Relaxed structures from a DFT study of a Ge dangling bond (backed by two Ge and one O) near the interface of Al2O3 on Ge(001)

They can include metastable forms and reference structures, such as a clean host or a free molecule. Learned potentials proposed many of the starting structures, and made any amorphous part.

A periodic cell (Al52Ge96H3O90, charge +1), relaxed in HSE06:
241
Lattice="11.3521 0 0 0 11.3521 0 0.9681 0.4424 29.8057" pbc="T T T"
O 8.533 8.74 0.082
Ge 5.008 10.558 0.438
Ge 2.055 1.959 0.527
Ge 4.383 4.235 0.486
Ge 7.463 1.425 0.674
Ge 10.595 4.879 0.739
Ge 1.072 6.548 0.809
Ge 7.467 7.449 0.816
Ge 9.878 9.708 0.863
Ge 3.346 0.316 1.897
Ge 5.967 2.937 1.915
Ge 0.305 3.043 1.931
Ge 3.072 5.747 1.96
Ge 5.84 8.795 1.984
Ge 8.845 5.858 2.1
Ge 0.237 8.477 2.074
Ge 8.776 0.074 2.175
Ge 1.754 10.125 3.221
Ge 4.469 7.259 3.336
Ge 10.284 1.559 3.387
Ge 7.335 4.412 3.367
Ge 4.632 1.597 3.501
Ge 1.759 4.317 3.474
Ge 7.34 10.011 3.538
Ge 10.185 7.232 3.623
Ge 0.361 0.138 4.777
Ge 8.798 2.979 4.78
Ge 5.934 5.857 4.781
Ge 3.084 8.689 4.764
Ge 5.983 0.135 4.91
Ge 3.162 2.95 4.907
Ge 0.311 5.751 4.88
Ge 8.771 8.654 4.972
Ge 1.699 7.25 6.24
Ge 4.519 10.058 6.248
Ge 1.732 1.524 6.288
Ge 7.417 1.57 6.275
Ge 4.561 4.431 6.257
Ge 10.207 4.359 6.263
Ge 7.342 7.206 6.304
Ge 10.254 10.11 6.252
Ge 8.839 0.157 7.691
Ge 0.277 2.949 7.677
Ge 5.975 2.995 7.67
Ge 3.129 5.837 7.663
Ge 8.798 5.787 7.682
Ge 0.275 8.65 7.668
Ge 5.935 8.657 7.684
Ge 3.141 11.462 7.698
Ge 4.564 1.555 9.102
Ge 10.236 1.553 9.133
Ge 1.701 4.4 9.08
Ge 7.397 4.376 9.109
Ge 4.532 7.24 9.097
Ge 10.208 7.223 9.106
Ge 1.701 10.055 9.082
Ge 7.387 10.076 9.092
Ge 6.012 0.168 10.539
Ge 3.082 2.94 10.504
Ge 8.8 2.959 10.537
Ge 5.973 5.826 10.475
Ge 11.645 5.811 10.532
Ge 3.101 8.645 10.492
Ge 8.781 8.639 10.526
Ge 11.673 11.475 10.51
Ge 4.541 4.386 11.835
Ge 10.251 4.345 11.943
Ge 4.512 10.082 11.862
Ge 10.216 10.097 11.9
Ge 1.684 1.525 11.996
Ge 7.436 1.562 12.022
Ge 7.35 7.209 11.953
Ge 1.693 7.274 11.962
Ge 5.932 3.043 13.314
Ge 3.164 5.814 13.278
Ge 8.813 5.754 13.321
Ge 5.873 8.67 13.288
Ge 11.525 2.844 13.448
Ge 11.656 8.761 13.376
Ge 3.14 11.438 13.374
Ge 8.959 11.522 13.426
Ge 7.343 10.107 14.586
Ge 4.664 1.474 14.714
Ge 1.827 4.217 14.65
Ge 10.111 7.321 14.706
Ge 7.442 4.319 14.787
Ge 4.5 7.221 14.766
Ge 1.65 10.185 14.921
Ge 10.122 1.63 15.169
Ge 0.572 6.029 15.621
Ge 6.457 0.497 15.989
Ge 6.269 6.058 16.009
Ge 2.856 8.447 16.147
Ge 8.497 8.623 16.069
Ge 3.152 2.736 16.15
Ge 7.917 2.489 16.392
Ge 0.567 0.447 16.574
O 7.47 7.244 16.674
O 1.508 7.077 16.764
O 1.776 1.902 17.094
O 6.377 3.144 17.375
O 9.093 9.53 17.392
H 5.952 11.539 17.388
O 3.621 9.196 17.476
O 3.596 3.536 17.656
O 5.791 5.851 17.729
O 8.702 2.332 18.054
O 11.707 10.995 18.075
O 6.492 9.151 18.197
Al 5.259 4.225 18.413
Al 1.831 3.147 18.576
Al 0.999 6.756 18.576
Al 6.599 7.353 18.567
O 1.697 5.092 18.749
Al 4.809 9.197 18.71
Al 7.05 2.401 18.983
O 11.399 3.067 18.96
Al 8.364 9.371 19.009
O 1.272 8.331 19.129
O 5.802 1.24 19.184
O 10.749 6.198 19.267
O 8.15 7.573 19.382
Al 11.705 9.779 19.377
Al 9.861 2.216 19.544
O 5.062 7.687 19.576
O 6.588 3.933 19.733
O 4.363 4.782 19.826
O 10.076 9.15 19.826
O 4.472 10.399 19.948
Al 11.175 4.577 20.009
O 7.716 10.648 20.062
O 2.487 3.018 20.217
Al 6.038 11.295 20.235
O 8.11 1.882 20.347
Al 2.703 4.93 20.306
Al 9.789 7.423 20.318
O 10.27 0.697 20.553
O 9.754 3.739 20.666
O 1.365 10.686 20.689
Al 5.617 4.424 21.145
O 2.941 6.582 21.055
Al 3.104 10.476 21.1
O 1.053 4.971 21.227
Al 4.519 7.496 21.267
Al 8.549 11.662 21.365
Al 8.401 3.115 21.609
Al 11.627 0.436 21.652
O 5.647 6.128 21.691
O 11.154 7.349 21.688
O 8.771 6.966 21.805
Al 2.727 2.394 21.871
Al 1.388 6.601 21.908
O 3.455 0.655 22.012
O 3.513 8.983 22.006
O 6.275 11.535 21.998
O 4.56 3.295 22.06
O 6.249 8.509 22.11
O 0.975 1.891 22.316
O 7.252 4.213 22.326
Al 7.069 6.974 22.283
O 8.821 1.673 22.571
O 8.504 10.333 22.679
Al 10.034 7.09 23.045
Al 4.911 0.599 23.064
Al 6.766 9.858 23.118
O 11.282 10.882 23.151
O 2.574 3.25 23.492
O 1.697 6.682 23.566
Al 4.295 3.452 23.812
Al 3.858 9.061 23.764
O 7.392 6.432 23.947
O 5.114 10.371 23.856
Al 0.899 2.686 24.049
Al 9.771 10.24 23.968
Al 7.107 4.579 24.092
O 10.379 5.775 24.22
O 10.013 8.445 24.162
O 4.824 1.822 24.315
Al 8.87 1.83 24.289
O 10.3 2.888 24.418
O 4.427 7.585 24.384
O 7.373 2.758 24.547
O 5.3 4.766 24.521
O 2.592 10.014 24.64
Al 1.051 10.907 24.562
Al 12.121 5.916 24.719
O 7.131 9.105 24.835
O 1.32 1.228 25.048
O 9.032 11.556 24.982
O 0.871 4.233 25.178
Al 9.933 4.388 25.383
Al 4.893 6.331 25.44
Al 7.633 7.454 25.372
O 11.212 10.059 25.574
O 8.155 4.7 25.658
Al 10.715 8.248 25.928
Al 5.175 1.459 26.057
O 12.021 6.981 26.127
O 6.58 11.719 26.168
Al 7.307 3.224 26.304
Al 6.417 9.966 26.269
O 9.041 7.629 26.397
Al 3.242 10.144 26.366
O 3.716 0.579 26.466
O 6.333 6.872 26.47
O 2.753 3.095 26.676
O 3.76 5.872 26.722
Al 8.398 11.66 26.712
Al 2.115 1.438 26.755
O 5.674 2.959 26.815
O 8.526 2.131 26.865
Al 0.901 3.834 26.954
O 10.444 4.048 27.04
O 2.754 8.507 26.969
O 4.874 9.601 26.951
O 1.684 10.969 27.219
Al 2.137 6.836 27.267
O 7.911 9.952 27.316
Al 11.256 10.563 27.429
O 11.926 2.161 27.479
Al 3.433 4.356 27.626
O 10.701 8.899 27.642
O 9.976 11.731 27.574
Al 10.132 2.265 27.751
O 1.755 5.092 27.864
Al 8.974 8.654 27.927
Al 6.384 6.822 28.279
Al 3.875 8.614 28.433
O 6.231 5.197 28.896
O 7.995 7.46 28.899
H 5.54 10.5 28.893
O 2.582 1.359 29.011
O 2.542 7.321 28.975
Al 2.126 11.036 28.986
O 5.243 7.793 29.067
H 10.973 5.031 29.178
O 11.766 10.774 29.296
O 9.573 2.591 29.407
O 3.941 3.773 29.38
O 3.29 9.922 29.451
O 7.292 0.743 29.7

A periodic cell (Al104Ge192H8O180), relaxed in HSE06:
484
Lattice="11.3521 11.3521 0 -11.3521 11.3521 0 0.9681 0.4424 29.8057" pbc="T T T"
O -2.819 8.741 0.077
O 8.533 8.741 0.077
Ge -6.342 10.557 0.433
Ge 5.01 10.557 0.433
Ge -9.294 13.308 0.523
Ge 2.058 13.308 0.523
Ge -6.967 15.587 0.479
Ge 4.385 15.587 0.479
Ge -0.755 4.879 0.741
Ge -3.887 12.778 0.672
Ge 7.465 12.778 0.672
Ge -0.755 16.231 0.741
Ge 1.076 6.554 0.807
Ge -3.883 7.45 0.817
Ge 1.077 17.906 0.807
Ge -3.883 18.802 0.817
Ge -1.474 9.708 0.859
Ge -1.474 21.06 0.859
Ge 0.309 3.044 1.933
Ge -8.011 11.652 1.896
Ge 3.341 11.652 1.896
Ge -5.38 14.294 1.916
Ge 5.972 14.294 1.916
Ge 0.309 14.396 1.933
Ge 3.077 5.754 1.955
Ge -5.511 8.801 1.985
Ge 5.841 8.801 1.985
Ge 3.077 17.106 1.955
Ge -2.505 5.854 2.099
Ge 0.248 8.485 2.071
Ge -2.505 17.206 2.099
Ge 0.248 19.837 2.071
Ge -2.571 11.428 2.172
Ge 8.781 11.428 2.172
Ge -9.596 10.125 3.227
Ge 1.756 10.125 3.227
Ge -6.881 7.264 3.333
Ge 4.471 7.264 3.333
Ge -1.063 1.558 3.384
Ge -4.017 4.414 3.365
Ge -1.063 12.91 3.384
Ge -4.017 15.766 3.365
Ge 1.764 4.324 3.469
Ge -4.011 10.021 3.535
Ge 7.341 10.021 3.535
Ge -6.723 12.952 3.49
Ge 4.629 12.952 3.49
Ge 1.764 15.676 3.469
Ge -1.166 7.241 3.615
Ge -1.166 18.593 3.615
Ge -2.55 2.983 4.778
Ge -5.415 5.861 4.784
Ge 5.937 5.861 4.784
Ge -8.266 8.689 4.771
Ge 3.086 8.689 4.771
Ge -10.988 11.491 4.785
Ge 0.364 11.491 4.785
Ge -2.55 14.335 4.778
Ge 0.314 5.761 4.872
Ge -5.37 11.497 4.909
Ge 5.982 11.497 4.909
Ge -8.187 14.309 4.906
Ge 3.165 14.309 4.906
Ge 0.315 17.113 4.872
Ge -2.581 8.663 4.97
Ge -2.581 20.015 4.97
Ge 1.7 7.251 6.242
Ge -6.83 10.065 6.242
Ge 4.522 10.065 6.242
Ge 1.7 18.603 6.242
Ge -1.136 4.369 6.252
Ge -4.005 7.213 6.303
Ge -1.097 10.112 6.255
Ge -9.614 12.883 6.286
Ge -3.931 12.926 6.271
Ge 1.738 12.883 6.286
Ge 7.421 12.926 6.271
Ge -1.136 15.721 6.252
Ge -6.788 15.785 6.258
Ge 4.565 15.785 6.258
Ge -4.005 18.565 6.303
Ge -1.097 21.464 6.255
Ge 0.283 2.965 7.675
Ge -2.544 5.792 7.679
Ge 3.135 5.839 7.671
Ge -5.416 8.665 7.686
Ge 0.277 8.654 7.677
Ge 5.936 8.665 7.686
Ge -8.207 11.465 7.7
Ge -2.511 11.516 7.696
Ge 3.145 11.465 7.7
Ge 8.841 11.516 7.696
Ge -5.371 14.35 7.676
Ge 0.283 14.317 7.675
Ge 5.981 14.35 7.676
Ge -2.544 17.144 7.679
Ge 3.135 17.191 7.671
Ge 0.277 20.006 7.677
Ge -1.111 1.573 9.126
Ge -3.942 4.384 9.104
Ge 1.707 4.405 9.086
Ge -1.143 7.227 9.11
Ge -6.819 7.25 9.102
Ge 4.533 7.25 9.102
Ge -3.965 10.082 9.091
Ge 1.703 10.061 9.087
Ge 7.387 10.082 9.091
Ge -6.786 12.908 9.102
Ge -1.111 12.925 9.126
Ge 4.566 12.908 9.102
Ge -3.942 15.736 9.104
Ge 1.707 15.757 9.086
Ge -1.143 18.579 9.11
Ge 1.703 21.413 9.087
Ge 3.097 2.946 10.513
Ge 0.301 5.821 10.542
Ge 5.988 5.831 10.468
Ge 3.094 8.647 10.508
Ge -2.57 8.651 10.533
Ge 8.783 8.651 10.533
Ge -5.344 11.52 10.547
Ge 0.322 11.499 10.504
Ge 6.009 11.52 10.547
Ge 11.674 11.499 10.504
Ge -2.545 14.323 10.545
Ge 3.097 14.298 10.513
Ge 8.807 14.323 10.545
Ge 0.301 17.173 10.542
Ge 5.988 17.183 10.468
Ge 3.094 19.999 10.508
Ge 4.565 4.397 11.823
Ge 4.565 15.749 11.823
Ge -6.842 10.085 11.874
Ge -1.126 10.119 11.882
Ge 4.51 10.085 11.874
Ge 10.226 10.119 11.882
Ge 1.691 1.53 12.003
Ge -1.092 4.355 11.95
Ge -4.003 7.22 11.959
Ge 7.349 7.22 11.959
Ge 1.694 7.274 11.983
Ge -3.914 12.915 12.021
Ge 1.691 12.882 12.003
Ge 7.438 12.915 12.021
Ge -1.092 15.707 11.95
Ge 1.695 18.626 11.983
Ge -2.517 5.787 13.327
Ge 3.177 5.775 13.261
Ge -5.492 8.667 13.309
Ge 5.86 8.667 13.309
Ge -5.413 14.404 13.316
Ge 5.939 14.404 13.316
Ge -2.517 17.139 13.327
Ge 3.177 17.127 13.261
Ge 0.265 8.78 13.359
Ge -8.213 11.435 13.398
Ge 3.139 11.435 13.398
Ge -2.402 11.511 13.425
Ge 8.95 11.511 13.425
Ge 0.265 20.132 13.359
Ge 0.208 2.877 13.463
Ge 0.208 14.229 13.463
Ge -4.009 10.098 14.602
Ge 7.343 10.098 14.602
Ge 1.8 4.319 14.651
Ge -1.171 7.324 14.69
Ge -6.705 12.855 14.722
Ge 4.647 12.855 14.722
Ge 1.8 15.671 14.651
Ge -1.171 18.676 14.69
Ge 4.475 7.203 14.76
Ge -3.885 15.68 14.782
Ge 7.467 15.68 14.782
Ge 4.475 18.555 14.76
Ge 1.645 10.155 14.922
Ge 1.645 21.507 14.922
Ge -1.227 12.986 15.146
Ge 10.125 12.986 15.146
Ge 0.412 5.902 15.833
Ge 0.412 17.254 15.833
Ge -5.084 6.057 15.999
Ge 6.268 6.057 15.999
Ge -2.81 8.587 16.041
Ge 8.542 8.587 16.041
Ge -4.912 11.85 15.981
Ge 6.44 11.85 15.981
Ge -8.25 14.146 16.113
Ge 3.102 14.146 16.113
Ge 2.78 8.358 16.162
Ge 2.78 19.71 16.162
Ge -3.431 13.827 16.392
Ge 7.921 13.827 16.392
Ge 0.573 0.442 16.572
Ge 0.573 11.794 16.572
O -3.899 7.253 16.677
O 7.453 7.253 16.677
O 1.501 7.066 16.824
O 1.501 18.418 16.824
H -0.31 5.22 17.012
H -0.31 16.572 17.012
O 1.767 1.91 17.093
O 1.767 13.262 17.093
O -2.258 9.499 17.389
O 9.094 9.498 17.389
H -5.433 11.485 17.358
H 5.92 11.485 17.358
O -4.968 14.49 17.381
O 6.384 14.49 17.381
O -7.761 9.114 17.471
O 3.591 9.114 17.471
O 3.585 3.541 17.65
O 5.789 5.842 17.724
O 3.585 14.893 17.65
O 5.789 17.194 17.724
O 0.356 10.993 18.08
O -2.646 13.673 18.06
O 8.706 13.673 18.06
O 0.356 22.345 18.08
O -4.874 9.153 18.212
O 6.478 9.153 18.212
Al -6.1 15.571 18.403
Al 5.252 15.571 18.403
Al 1.84 3.146 18.577
Al 0.986 6.75 18.588
Al -4.751 7.35 18.55
Al 6.601 7.35 18.55
Al 1.84 14.498 18.577
Al 0.986 18.102 18.588
Al -6.568 9.171 18.694
Al 4.784 9.171 18.694
O 1.687 5.084 18.805
O 1.687 16.436 18.805
O 0.057 3.056 18.983
Al -2.999 9.362 18.997
Al 8.353 9.362 18.997
Al -4.303 13.75 18.983
Al 7.049 13.75 18.983
O 0.057 14.408 18.983
O 1.258 8.318 19.184
O -5.559 12.602 19.208
O 5.793 12.602 19.208
O 1.258 19.67 19.184
O -0.604 6.197 19.33
O -0.604 17.549 19.33
O -3.21 7.568 19.391
Al 0.343 9.774 19.38
O -3.21 18.92 19.391
Al 0.343 21.126 19.38
Al -1.487 13.569 19.541
Al 9.865 13.569 19.541
O -6.292 7.672 19.577
O 5.06 7.672 19.577
O -4.758 15.285 19.735
O 6.594 15.285 19.735
O 4.363 4.772 19.829
O -1.288 9.154 19.836
O 4.363 16.124 19.829
O -1.288 20.506 19.836
O -6.896 10.387 19.93
O 4.456 10.387 19.93
Al -0.156 4.572 20.032
Al -0.156 15.924 20.032
O -3.637 10.646 20.056
O 7.715 10.646 20.056
O 2.491 3.007 20.227
Al -5.322 11.276 20.219
Al 6.03 11.276 20.219
O 2.491 14.359 20.227
Al 2.706 4.921 20.33
Al -1.565 7.427 20.329
O -3.242 13.231 20.348
O 8.11 13.231 20.348
Al 2.706 16.273 20.33
Al -1.565 18.779 20.329
O -1.085 12.046 20.557
O 10.267 12.046 20.557
O -1.589 3.731 20.679
O 1.36 10.688 20.693
O -1.589 15.083 20.679
O 1.36 22.04 20.693
O 2.95 6.569 21.082
Al -8.254 10.468 21.09
Al 3.098 10.468 21.09
Al -5.735 15.771 21.138
Al 5.617 15.771 21.138
O 2.95 17.921 21.082
O 1.059 4.958 21.275
Al 4.523 7.488 21.264
O 1.059 16.31 21.275
Al 4.523 18.84 21.264
Al -2.801 11.658 21.351
Al 8.551 11.658 21.351
Al -2.95 14.464 21.605
Al 8.402 14.464 21.605
O 5.65 6.118 21.698
O -0.192 7.362 21.716
Al 0.272 11.785 21.652
Al 11.624 11.785 21.652
O 5.65 17.47 21.698
O -0.192 18.715 21.716
O -2.58 6.969 21.817
O -2.58 18.321 21.817
Al 2.726 2.384 21.873
Al 1.39 6.602 21.922
Al 2.726 13.736 21.873
Al 1.39 17.954 21.922
O -7.838 8.982 22.005
O 3.514 8.982 22.005
O -5.092 11.506 21.993
O 6.26 11.506 21.993
O -7.903 11.997 22.013
O 3.45 11.997 22.013
O -5.11 8.5 22.113
O 6.242 8.5 22.113
O -6.788 14.643 22.063
O 4.564 14.643 22.063
O 0.972 1.885 22.323
Al -4.283 6.968 22.282
Al 7.069 6.968 22.282
O 0.972 13.237 22.323
O -4.093 15.561 22.332
O 7.259 15.561 22.332
O -2.539 13.018 22.571
O 8.813 13.018 22.571
O -2.852 10.331 22.675
O 8.5 10.331 22.675
Al -1.318 7.092 23.053
Al -4.592 9.86 23.105
Al 6.76 9.86 23.105
Al -6.448 11.939 23.06
Al 4.904 11.939 23.06
Al -1.318 18.444 23.053
O -0.076 10.88 23.153
O 11.276 10.88 23.153
O 2.578 3.239 23.498
O 2.578 14.591 23.498
O 1.703 6.69 23.582
O 1.703 18.042 23.582
Al -7.497 9.056 23.761
Al 3.855 9.056 23.761
Al -7.053 14.797 23.81
Al 4.299 14.797 23.81
O -6.241 10.366 23.867
O 5.111 10.366 23.867
Al 0.899 2.682 24.047
O -3.964 6.428 23.951
Al -1.59 10.239 23.962
Al 9.762 10.239 23.962
Al 0.899 14.035 24.047
O -3.964 17.78 23.951
Al -4.245 15.928 24.092
Al 7.107 15.928 24.092
O -0.975 5.776 24.23
O -1.348 8.447 24.172
O -0.975 17.128 24.23
O -1.348 19.799 24.172
O -6.525 13.166 24.31
Al -2.485 13.178 24.285
O 4.827 13.166 24.31
Al 8.867 13.178 24.285
O -1.056 2.884 24.42
O 4.427 7.585 24.389
O -1.056 14.236 24.42
O 4.427 18.937 24.389
O -6.052 16.112 24.524
O 5.301 16.112 24.524
O -8.763 10.012 24.637
O 2.589 10.012 24.637
Al 1.047 10.904 24.559
O -3.981 14.104 24.552
O 7.371 14.104 24.552
Al 1.047 22.256 24.559
Al 0.769 5.915 24.723
Al 0.769 17.267 24.723
O -4.22 9.105 24.831
O 7.132 9.105 24.831
O 1.317 1.225 25.05
O -2.322 11.554 24.983
O 9.03 11.554 24.983
O 1.317 12.577 25.05
O 0.869 4.23 25.177
O 0.869 15.582 25.177
Al -1.421 4.385 25.383
Al 4.895 6.328 25.438
Al -3.718 7.455 25.369
Al 7.634 7.455 25.369
Al -1.421 15.737 25.383
Al 4.895 17.68 25.438
O -0.136 10.056 25.578
O -0.136 21.408 25.578
O -3.199 4.695 25.66
O -3.199 16.047 25.66
Al -0.64 8.247 25.931
Al -0.64 19.599 25.931
O 0.665 6.977 26.135
Al -6.177 12.807 26.052
Al 5.175 12.807 26.052
O 0.665 18.329 26.135
O -4.773 11.717 26.168
O 6.58 11.717 26.168
Al -4.938 9.963 26.261
Al 6.414 9.963 26.261
Al -4.047 14.572 26.305
Al 7.305 14.572 26.305
O -2.313 7.627 26.401
Al -8.111 10.143 26.361
Al 3.241 10.143 26.361
O -2.313 18.979 26.401
O -5.018 6.873 26.468
O 6.334 6.873 26.468
O -7.637 11.929 26.462
O 3.715 11.929 26.462
O 2.751 3.093 26.673
O 3.761 5.87 26.72
Al -2.956 11.658 26.712
Al 8.396 11.658 26.712
O 2.751 14.445 26.673
O 3.761 17.222 26.72
Al -9.238 12.787 26.753
Al 2.114 12.787 26.753
O -5.681 14.306 26.813
O 5.671 14.306 26.813
O -6.479 9.599 26.948
O 4.873 9.599 26.948
O -2.831 13.48 26.872
O 8.521 13.48 26.872
Al 0.901 3.831 26.952
O -0.909 4.046 27.04
O 2.754 8.505 26.963
Al 0.901 15.183 26.952
O -0.909 15.398 27.04
O 2.754 19.857 26.963
O -9.666 10.967 27.217
O 1.686 10.967 27.217
Al 2.138 6.834 27.265
O -3.443 9.951 27.313
O 7.909 9.95 27.313
Al 2.138 18.186 27.265
Al -0.095 10.561 27.426
Al -0.095 21.913 27.426
O 0.572 2.158 27.477
O 0.572 13.511 27.477
Al 3.435 4.353 27.623
O -0.653 8.898 27.643
O -1.376 11.729 27.572
O 9.976 11.729 27.572
Al 3.435 15.705 27.623
O -0.653 20.25 27.643
Al -1.221 13.615 27.749
Al 10.131 13.615 27.749
O 1.757 5.089 27.862
Al -2.38 8.655 27.929
Al 8.972 8.655 27.929
O 1.757 16.441 27.862
Al -4.967 6.823 28.276
Al 6.385 6.823 28.276
Al 3.876 8.614 28.426
Al 3.876 19.966 28.426
O -3.359 7.462 28.899
H -5.807 10.507 28.884
H 5.545 10.507 28.884
O -5.125 16.548 28.884
O 6.228 16.548 28.884
O -3.359 18.814 28.899
O 2.544 7.321 28.97
Al -9.226 11.036 28.983
Al 2.126 11.036 28.983
O -8.774 12.712 29.003
O 2.578 12.712 29.003
O 2.544 18.673 28.97
O -6.109 7.794 29.061
O 5.243 7.794 29.061
H -0.371 5.03 29.177
H -0.371 16.382 29.177
O 0.414 10.775 29.291
O 0.414 22.127 29.291
O 3.946 3.768 29.37
O -8.06 9.923 29.442
O 3.293 9.923 29.442
O -1.779 13.943 29.402
O 9.573 13.943 29.402
O 3.946 15.12 29.37
O -4.063 12.101 29.695
O 7.289 12.101 29.695
